Relaxed point defects in BiSb3Te6 (R3m)

Each is one defect in a periodic cell, named by the atoms that it adds and removes. Nearby atoms may have rearranged, and its site needn't be the most stable one. Unless it was free, the lattice is the bulk crystal's, which may come from another functional.

Cr in place of one Sb atom (Bi7CrSb20Te42, charge +3, atomic moments summing to 2 μB), relaxed in r2SCAN+rVV10:
70
Lattice="-8.6208 -7.4658 0 2.1552 -11.1987 0 0 -2.4886 20.7558" pbc="T T T"
Te -2.163 -13.684 1.722
Te -0.04 -9.968 1.7
Te -4.334 -9.947 1.736
Te -6.485 -6.191 1.724
Te -2.173 -6.224 1.715
Te -0.019 -2.464 1.704
Te -6.496 -13.697 1.753
Te -6.43 -16.199 4.712
Te 0.052 -12.452 4.722
Te -4.275 -12.444 4.699
Te -6.438 -8.712 4.698
Te -2.127 -8.717 4.709
Te -4.26 -4.96 4.706
Te 0.038 -4.992 4.717
Sb -6.436 -18.659 6.416
Sb -4.292 -14.921 6.405
Sb -6.443 -11.197 6.402
Sb -2.132 -11.196 6.407
Sb -4.292 -7.454 6.392
Sb 0.016 -7.47 6.41
Sb -2.128 -3.734 6.42
Te -4.292 -17.413 8.384
Te -6.461 -13.692 8.373
Te -2.14 -13.695 8.384
Te -4.298 -9.953 8.386
Te 0.007 -9.974 8.382
Te -2.154 -6.243 8.382
Te 0.016 -2.501 8.393
Sb -6.484 -16.191 10.369
Sb -2.176 -16.189 10.373
Sb -4.316 -12.456 10.369
Sb -0.01 -12.456 10.376
Sb -6.484 -8.729 10.374
Sb -2.171 -8.712 10.384
Sb -0.011 -4.994 10.369
Te -6.492 -18.656 12.071
Te -4.352 -14.952 12.067
Te -6.491 -11.218 12.063
Te -2.17 -11.213 12.067
Te -4.346 -7.465 12.076
Te -0.004 -7.471 12.076
Te -2.168 -3.743 12.068
Te -4.297 -9.955 14.937
Te -2.162 -6.22 14.945
Te -2.151 -13.678 14.952
Te 0.033 -2.468 14.952
Te -4.503 -17.293 15.169
Te -6.458 -13.931 15.178
Te 0.219 -9.833 15.178
Sb -4.302 -12.463 16.63
Sb 0.037 -12.402 16.643
Sb -6.466 -8.694 16.632
Sb -2.13 -8.698 16.623
Sb 0.011 -5.005 16.63
Sb -2.178 -16.145 16.652
Cr -6.453 -16.172 16.848
Te -6.447 -18.5 18.476
Te -4.452 -15.005 18.469
Te 0.134 -7.538 18.478
Te 0.001 -14.926 18.631
Te -6.474 -11.22 18.608
Te -2.149 -11.2 18.599
Te -4.314 -7.46 18.633
Bi -4.322 -17.411 20.707
Bi -6.465 -13.693 20.737
Bi -2.148 -13.665 20.708
Bi -8.609 -9.984 20.697
Bi -4.335 -9.956 20.69
Bi -0.019 -9.953 20.711
Bi -2.2 -6.219 20.7

Cr in place of one Sb atom (Bi7CrSb20Te42, charge +1, atomic moments summing to 2 μB), relaxed in r2SCAN+rVV10:
70
Lattice="-8.6208 -7.4658 0 2.1552 -11.1987 0 0 -2.4886 20.7558" pbc="T T T"
Te -6.491 -13.694 1.742
Te -2.15 -13.698 1.721
Te -4.327 -9.95 1.735
Te -0.033 -9.974 1.704
Te -6.49 -6.201 1.725
Te -2.168 -6.223 1.712
Te -0.011 -2.47 1.693
Te -6.441 -16.191 4.71
Te -4.286 -12.44 4.702
Te 0.03 -12.448 4.715
Te -6.445 -8.712 4.699
Te -2.132 -8.713 4.708
Te -4.272 -4.971 4.709
Te 0.025 -4.983 4.72
Sb -6.453 -18.656 6.405
Sb -4.3 -14.919 6.403
Sb -6.455 -11.188 6.408
Sb -2.146 -11.189 6.404
Sb -4.306 -7.452 6.399
Sb 0.005 -7.465 6.407
Sb -2.141 -3.732 6.419
Te -4.301 -17.412 8.376
Te -6.46 -13.684 8.371
Te -2.146 -13.691 8.38
Te 0 -9.963 8.377
Te -4.306 -9.949 8.381
Te -2.157 -6.231 8.374
Te 0.011 -2.494 8.385
Sb 0.002 -4.99 10.349
Sb -6.474 -16.182 10.352
Sb -4.3 -12.451 10.352
Sb 0.002 -12.449 10.361
Sb -6.475 -8.722 10.367
Sb -2.164 -8.714 10.369
Sb -4.318 -4.986 10.358
Te -4.341 -14.935 12.041
Te -6.485 -11.217 12.048
Te -2.162 -3.733 12.049
Te -6.487 -18.648 12.06
Te -2.158 -11.197 12.057
Te -4.347 -7.462 12.068
Te -0.008 -7.464 12.062
Te -2.142 -13.674 14.958
Te -4.288 -9.959 14.957
Te -2.16 -6.232 14.96
Te 0.025 -2.483 14.969
Te -4.51 -17.288 15.175
Te -6.447 -13.947 15.193
Te 0.228 -9.833 15.196
Sb -2.177 -16.152 16.647
Sb -4.304 -12.469 16.639
Sb -6.473 -8.693 16.64
Sb 0.009 -5.013 16.645
Sb 0.034 -12.412 16.655
Sb -2.135 -8.709 16.65
Cr -6.457 -16.177 16.866
Te -6.453 -18.503 18.502
Te -4.451 -15.016 18.489
Te 0.135 -7.537 18.516
Te 0.001 -14.932 18.636
Te -6.473 -11.21 18.619
Te -2.158 -11.203 18.632
Te -4.312 -7.462 18.638
Bi -4.315 -17.42 20.708
Bi -6.455 -13.7 20.72
Bi -2.143 -13.678 20.721
Bi -8.602 -9.985 20.691
Bi -4.325 -9.961 20.687
Bi -0.017 -9.962 20.7
Bi -2.181 -6.227 20.685

Cr in place of one Sb atom (Bi7CrSb20Te42, charge -1, atomic moments summing to 3.3 μB), relaxed in r2SCAN+rVV10:
70
Lattice="-8.6208 -7.4658 0 2.1552 -11.1987 0 0 -2.4886 20.7558" pbc="T T T"
Te -6.489 -13.686 1.718
Te -2.153 -13.703 1.712
Te -4.333 -9.955 1.715
Te -0.052 -9.957 1.706
Te -6.501 -6.211 1.712
Te -2.174 -6.212 1.719
Te -0.01 -2.453 1.676
Te -6.454 -16.178 4.707
Te -4.295 -12.449 4.711
Te 0.016 -12.438 4.707
Te -6.451 -8.707 4.714
Te -2.142 -8.709 4.711
Te -4.292 -4.976 4.715
Te 0.024 -4.976 4.712
Sb -6.474 -18.648 6.399
Sb -4.307 -14.92 6.402
Sb -6.466 -11.185 6.412
Sb -2.161 -11.183 6.412
Sb -4.313 -7.451 6.414
Sb -0.005 -7.456 6.407
Sb -2.147 -3.719 6.404
Te -4.31 -17.423 8.383
Te -6.464 -13.683 8.381
Te -2.154 -13.685 8.377
Te -4.311 -9.953 8.381
Te -0.005 -9.945 8.376
Te -2.156 -6.216 8.372
Te 0.004 -2.488 8.383
Sb 0.013 -4.99 10.349
Sb -6.468 -16.183 10.352
Sb -4.307 -12.454 10.352
Sb 0.007 -12.446 10.35
Sb -6.463 -8.716 10.369
Sb -2.159 -8.717 10.351
Sb -4.317 -4.992 10.352
Te -4.33 -14.926 12.05
Te -6.481 -11.202 12.05
Te -2.162 -11.191 12.041
Te -2.17 -3.724 12.044
Te -6.482 -18.652 12.058
Te -4.325 -7.46 12.058
Te -0.015 -7.467 12.05
Te -2.16 -13.689 14.979
Te -4.268 -9.968 14.976
Te -2.116 -6.241 14.977
Te 0.022 -2.488 14.982
Te -4.347 -17.389 15.051
Te -6.465 -13.903 15.187
Te 0.197 -9.861 15.188
Sb -2.184 -16.202 16.619
Sb -6.446 -8.66 16.611
Sb -4.327 -12.486 16.659
Sb 0.03 -12.397 16.677
Sb -2.118 -8.732 16.665
Sb 0.023 -5.006 16.674
Cr -6.426 -16.191 16.859
Te -6.463 -18.523 18.546
Te -4.425 -14.999 18.532
Te -2.166 -11.205 18.648
Te -4.319 -7.465 18.644
Te 0.039 -7.487 18.622
Te -0.012 -14.932 18.652
Te -6.473 -11.187 18.651
Bi -2.109 -6.257 20.632
Bi -4.292 -17.425 20.705
Bi -6.457 -13.703 20.685
Bi -2.15 -13.715 20.719
Bi -4.318 -9.962 20.704
Bi -0.015 -9.96 20.695
Bi -0.012 -2.504 20.668

Cr in place of one Sb atom (Bi7CrSb20Te42, atomic moments summing to 2.7 μB), loosely relaxed in r2SCAN+rVV10:
70
Lattice="-8.6208 -7.4658 0 2.1552 -11.1987 0 0 -2.4886 20.7558" pbc="T T T"
Te -6.504 -13.7 1.742
Te -2.155 -13.704 1.726
Te -4.34 -9.968 1.732
Te -0.038 -9.978 1.71
Te -6.504 -6.221 1.731
Te -2.175 -6.231 1.721
Te -0.019 -2.472 1.705
Te -6.456 -16.183 4.72
Te -4.296 -12.447 4.713
Te 0.017 -12.447 4.72
Te -6.453 -8.711 4.719
Te -2.148 -8.717 4.718
Te -4.292 -4.984 4.717
Te 0.015 -4.972 4.725
Sb -6.468 -18.656 6.412
Sb -4.312 -14.918 6.412
Sb -6.466 -11.186 6.423
Sb -2.159 -11.19 6.415
Sb -4.318 -7.451 6.414
Sb -0.008 -7.46 6.412
Sb -2.154 -3.728 6.422
Te -4.315 -17.422 8.385
Te -6.47 -13.687 8.38
Te -2.16 -13.688 8.382
Te -4.316 -9.953 8.385
Te -0.012 -9.949 8.382
Te -2.165 -6.22 8.381
Te -0.001 -2.49 8.385
Sb -0.001 -4.994 10.347
Sb -6.471 -16.185 10.352
Sb -2.17 -16.183 10.357
Sb -4.306 -12.452 10.355
Sb 0 -12.451 10.352
Sb -6.476 -8.724 10.37
Sb -2.167 -8.714 10.361
Te -0.022 -7.469 12.049
Te -2.175 -3.728 12.042
Te -6.496 -18.654 12.052
Te -4.342 -14.924 12.051
Te -6.491 -11.221 12.053
Te -2.16 -11.184 12.052
Te -4.359 -7.45 12.07
Te -2.159 -13.674 14.982
Te -4.305 -9.956 14.973
Te -2.174 -6.239 14.98
Te 0.013 -2.501 14.978
Te -4.519 -17.302 15.176
Te -6.471 -13.955 15.198
Te 0.212 -9.849 15.209
Sb -2.191 -16.164 16.664
Sb -4.327 -12.48 16.657
Sb 0.019 -12.419 16.673
Sb -6.488 -8.697 16.653
Sb -2.152 -8.722 16.67
Sb -0.009 -5.019 16.665
Cr -6.468 -16.184 16.869
Te -6.471 -18.495 18.525
Te -4.473 -15.017 18.513
Te 0.126 -7.548 18.535
Te -6.488 -11.203 18.64
Te -2.177 -11.22 18.646
Te -0.015 -14.948 18.653
Te -4.325 -7.466 18.653
Bi -4.319 -17.438 20.718
Bi -6.469 -13.713 20.716
Bi -2.15 -13.693 20.723
Bi -4.328 -9.976 20.692
Bi -0.028 -9.975 20.703
Bi -2.183 -6.242 20.694
Bi 0.01 -2.533 20.689

Cr in place of one Sb atom (Bi7CrSb20Te42, atomic moments summing to 2.7 μB), relaxed in HSE06:
70
Lattice="-8.6208 -7.4658 0 2.1552 -11.1987 0 0 -2.4886 20.7558" pbc="T T T"
Te -6.501 -13.7 1.691
Te -2.157 -13.707 1.68
Te -4.345 -9.966 1.681
Te -0.047 -9.976 1.66
Te -6.504 -6.215 1.675
Te -2.177 -6.233 1.669
Te -0.02 -2.472 1.652
Te -6.455 -16.179 4.787
Te -4.295 -12.448 4.786
Te 0.015 -12.447 4.788
Te -6.453 -8.706 4.788
Te -2.142 -8.712 4.787
Te -4.29 -4.986 4.787
Te 0.019 -4.976 4.792
Sb -6.474 -18.653 6.443
Sb -4.311 -14.918 6.443
Sb -2.163 -11.186 6.448
Sb -4.318 -7.451 6.447
Sb -0.009 -7.458 6.446
Sb -6.471 -11.184 6.453
Sb -2.154 -3.728 6.451
Te -4.316 -17.421 8.386
Te -6.47 -13.686 8.382
Te -2.162 -13.688 8.383
Te -4.317 -9.955 8.387
Te -0.013 -9.949 8.385
Te -2.165 -6.219 8.383
Te -0.005 -2.489 8.385
Sb -6.471 -16.186 10.321
Sb -4.314 -12.458 10.325
Sb -0.004 -12.455 10.329
Sb -6.471 -8.719 10.335
Sb -2.16 -8.722 10.329
Sb -4.322 -4.989 10.328
Sb -0.003 -4.991 10.32
Te -6.496 -18.656 11.985
Te -4.341 -14.928 11.984
Te -6.495 -11.202 11.98
Te -2.18 -11.193 11.983
Te -4.345 -7.457 11.995
Te -0.027 -7.462 11.984
Te -2.182 -3.728 11.987
Te -2.156 -13.684 15.036
Te -4.302 -9.959 15.028
Te -2.158 -6.241 15.037
Te 0.01 -2.488 15.037
Te -4.501 -17.31 15.228
Te -6.467 -13.94 15.246
Te 0.196 -9.861 15.258
Sb -2.192 -16.171 16.681
Sb -4.327 -12.487 16.669
Sb 0.016 -12.414 16.694
Sb -6.487 -8.692 16.662
Sb -2.148 -8.728 16.681
Sb 0.001 -5.017 16.681
Cr -6.469 -16.187 16.916
Te -6.472 -18.509 18.528
Te -4.462 -15.01 18.508
Te 0.113 -7.538 18.532
Te -0.013 -14.949 18.647
Te -6.486 -11.2 18.634
Te -2.175 -11.214 18.639
Te -4.326 -7.466 18.646
Bi -4.317 -17.442 20.693
Bi -6.465 -13.715 20.691
Bi -2.144 -13.693 20.706
Bi -4.328 -9.977 20.669
Bi -0.027 -9.972 20.681
Bi -2.19 -6.24 20.674
Bi 0.01 -2.541 20.667

Cr in place of one Sb atom (Bi7CrSb20Te42, charge -1, atomic moments summing to 3.4 μB), loosely relaxed in HSE06:
70
Lattice="-8.6208 -7.4658 0 2.1552 -11.1987 0 0 -2.4886 20.7558" pbc="T T T"
Te -0.017 -2.456 1.635
Te -6.488 -13.69 1.657
Te -2.176 -13.685 1.684
Te -4.338 -9.957 1.675
Te -0.05 -9.966 1.657
Te -6.502 -6.209 1.662
Te -2.176 -6.205 1.668
Te -6.447 -16.181 4.776
Te -4.293 -12.442 4.778
Te 0.022 -12.442 4.776
Te -6.448 -8.706 4.779
Te -2.138 -8.707 4.781
Te -4.286 -4.976 4.778
Te 0.023 -4.974 4.781
Sb -6.471 -18.652 6.431
Sb -4.304 -14.916 6.429
Sb -6.468 -11.182 6.44
Sb -2.159 -11.184 6.441
Sb -0.005 -7.454 6.437
Sb -4.314 -7.447 6.442
Sb -2.15 -3.719 6.438
Te -4.31 -17.418 8.383
Te -6.467 -13.683 8.382
Te -2.154 -13.685 8.378
Te -4.308 -9.953 8.379
Te -0.003 -9.949 8.376
Te -2.156 -6.215 8.374
Te 0.002 -2.486 8.383
Sb -6.466 -16.185 10.323
Sb -4.305 -12.458 10.325
Sb 0.003 -12.453 10.329
Sb -6.462 -8.717 10.337
Sb -2.159 -8.716 10.325
Sb -4.313 -4.991 10.328
Sb 0.008 -4.986 10.321
Te -6.485 -18.654 11.988
Te -4.335 -14.932 11.984
Te -6.485 -11.199 11.979
Te -2.173 -11.189 11.976
Te -4.327 -7.461 11.994
Te -0.017 -7.461 11.979
Te -2.175 -3.724 11.986
Te -2.162 -13.687 15.037
Te -4.263 -9.971 15.032
Te -2.109 -6.241 15.036
Te 0.03 -2.479 15.042
Te -4.277 -17.425 15.061
Te -6.468 -13.875 15.226
Te 0.168 -9.874 15.234
Sb -2.178 -16.203 16.634
Sb -6.435 -8.659 16.627
Sb -4.326 -12.494 16.68
Sb 0.035 -12.394 16.7
Sb -2.12 -8.735 16.688
Sb 0.024 -5.001 16.696
Cr -6.419 -16.202 16.851
Te -6.462 -18.524 18.538
Te -4.43 -15.008 18.527
Te -6.472 -11.194 18.643
Te -2.159 -11.2 18.636
Te -4.326 -7.461 18.636
Te 0.015 -7.472 18.635
Te -0.014 -14.924 18.653
Bi -2.129 -6.242 20.614
Bi -0.009 -2.52 20.646
Bi -4.282 -17.428 20.691
Bi -6.459 -13.695 20.666
Bi -2.148 -13.716 20.706
Bi -4.32 -9.967 20.683
Bi -0.023 -9.964 20.679

Cr in place of one Sb atom (Bi7CrSb20Te42, charge +3, atomic moments summing to 1 μB), relaxed in HSE06:
70
Lattice="-8.6208 -7.4658 0 2.1552 -11.1987 0 0 -2.4886 20.7558" pbc="T T T"
Te -0.035 -9.959 1.647
Te -6.496 -13.689 1.699
Te -2.143 -13.699 1.654
Te -4.336 -9.95 1.682
Te -6.484 -6.208 1.663
Te -2.173 -6.227 1.679
Te -0.02 -2.458 1.663
Te -6.417 -16.18 4.783
Te 0.042 -12.454 4.778
Te -4.265 -12.447 4.772
Te -6.425 -8.71 4.78
Te -2.12 -8.712 4.776
Te -4.263 -4.981 4.775
Te 0.043 -4.981 4.786
Sb -6.442 -18.662 6.434
Sb -4.282 -14.926 6.437
Sb -6.444 -11.194 6.44
Sb -2.128 -11.19 6.437
Sb -4.29 -7.458 6.437
Sb 0.02 -7.459 6.442
Sb -2.135 -3.731 6.443
Te -4.303 -17.419 8.389
Te -6.46 -13.687 8.384
Te -2.148 -13.686 8.392
Te -4.303 -9.956 8.397
Te -0.002 -9.958 8.394
Te -2.155 -6.229 8.392
Te 0.005 -2.492 8.396
Sb -6.477 -16.193 10.338
Sb -4.317 -12.455 10.338
Sb -0.011 -12.46 10.343
Sb -6.477 -8.739 10.329
Sb -2.163 -8.717 10.339
Sb -4.33 -5 10.332
Sb -0.002 -5 10.329
Te -6.49 -18.662 12.001
Te -4.341 -14.934 12
Te -6.493 -11.212 11.99
Te -2.183 -11.203 11.997
Te -4.345 -7.466 12.003
Te -0.015 -7.479 11.996
Te -2.182 -3.744 11.998
Te -2.156 -13.671 15.015
Te -4.283 -9.949 15.005
Te -2.152 -6.221 15.007
Te 0.026 -2.489 15.001
Te -4.532 -17.285 15.222
Te -6.447 -13.947 15.242
Te 0.24 -9.832 15.254
Sb -6.49 -8.686 16.632
Sb -2.187 -16.14 16.664
Sb -4.31 -12.466 16.66
Sb 0.04 -12.402 16.673
Sb -2.134 -8.693 16.655
Sb 0.013 -5.015 16.654
Cr -6.457 -16.172 16.887
Te -6.456 -18.474 18.462
Te -4.476 -15.012 18.453
Te 0.162 -7.547 18.458
Te -0.014 -14.944 18.619
Te -6.485 -11.198 18.607
Te -2.144 -11.21 18.591
Te -4.331 -7.458 18.622
Bi -4.323 -17.429 20.685
Bi -6.464 -13.687 20.719
Bi -2.14 -13.665 20.69
Bi -8.6 -9.999 20.668
Bi -4.316 -9.955 20.665
Bi -0.025 -9.946 20.701
Bi -2.185 -6.228 20.676

Cr in place of one Sb atom (Bi7CrSb20Te42, charge +1, atomic moments summing to 2.1 μB), relaxed in HSE06:
70
Lattice="-8.6208 -7.4658 0 2.1552 -11.1987 0 0 -2.4886 20.7558" pbc="T T T"
Te -0.038 -9.968 1.64
Te -0.013 -2.476 1.639
Te -6.491 -13.696 1.69
Te -2.153 -13.692 1.663
Te -4.332 -9.951 1.68
Te -6.495 -6.199 1.672
Te -2.172 -6.221 1.652
Te -6.436 -16.193 4.773
Te -4.284 -12.434 4.768
Te 0.036 -12.449 4.786
Te -6.445 -8.709 4.771
Te -2.128 -8.707 4.781
Te -4.271 -4.97 4.785
Te 0.034 -4.989 4.787
Sb -6.455 -18.653 6.437
Sb -4.299 -14.913 6.435
Sb -6.455 -11.185 6.439
Sb -2.148 -11.186 6.438
Sb 0.008 -7.466 6.441
Sb -4.304 -7.45 6.437
Sb -2.138 -3.734 6.451
Te -4.299 -17.405 8.383
Te -6.46 -13.682 8.377
Te -2.147 -13.693 8.382
Te 0.001 -9.966 8.38
Te -4.305 -9.95 8.385
Te -2.153 -6.233 8.378
Te 0.01 -2.493 8.389
Sb -6.472 -16.183 10.32
Sb -4.305 -12.46 10.317
Sb 0 -12.451 10.338
Sb -6.471 -8.722 10.333
Sb -2.159 -8.722 10.338
Sb -4.319 -4.989 10.331
Sb 0 -4.984 10.324
Te -6.487 -18.648 11.99
Te -4.34 -14.936 11.977
Te -6.487 -11.202 11.978
Te -2.173 -11.207 11.986
Te -4.335 -7.473 11.993
Te -0.013 -7.455 11.992
Te -2.162 -3.733 11.997
Te -2.146 -13.691 15.012
Te -4.284 -9.962 15.005
Te -2.148 -6.232 15.006
Te 0.023 -2.464 15.021
Te -4.488 -17.3 15.22
Te -6.445 -13.929 15.23
Te 0.208 -9.847 15.233
Sb -2.179 -16.158 16.673
Sb -4.311 -12.475 16.656
Sb 0.03 -12.405 16.684
Sb -6.474 -8.687 16.654
Sb -2.13 -8.711 16.661
Sb 0.017 -5.01 16.667
Cr -6.461 -16.18 16.894
Te -6.452 -18.506 18.496
Te -4.452 -15.019 18.483
Te 0.135 -7.535 18.507
Te 0.002 -14.931 18.642
Te -6.476 -11.217 18.618
Te -2.156 -11.193 18.63
Te -4.315 -7.459 18.645
Bi -4.315 -17.428 20.692
Bi -6.454 -13.703 20.703
Bi -2.141 -13.674 20.697
Bi -8.604 -10 20.672
Bi -4.328 -9.961 20.667
Bi -0.02 -9.957 20.682
Bi -2.193 -6.224 20.666
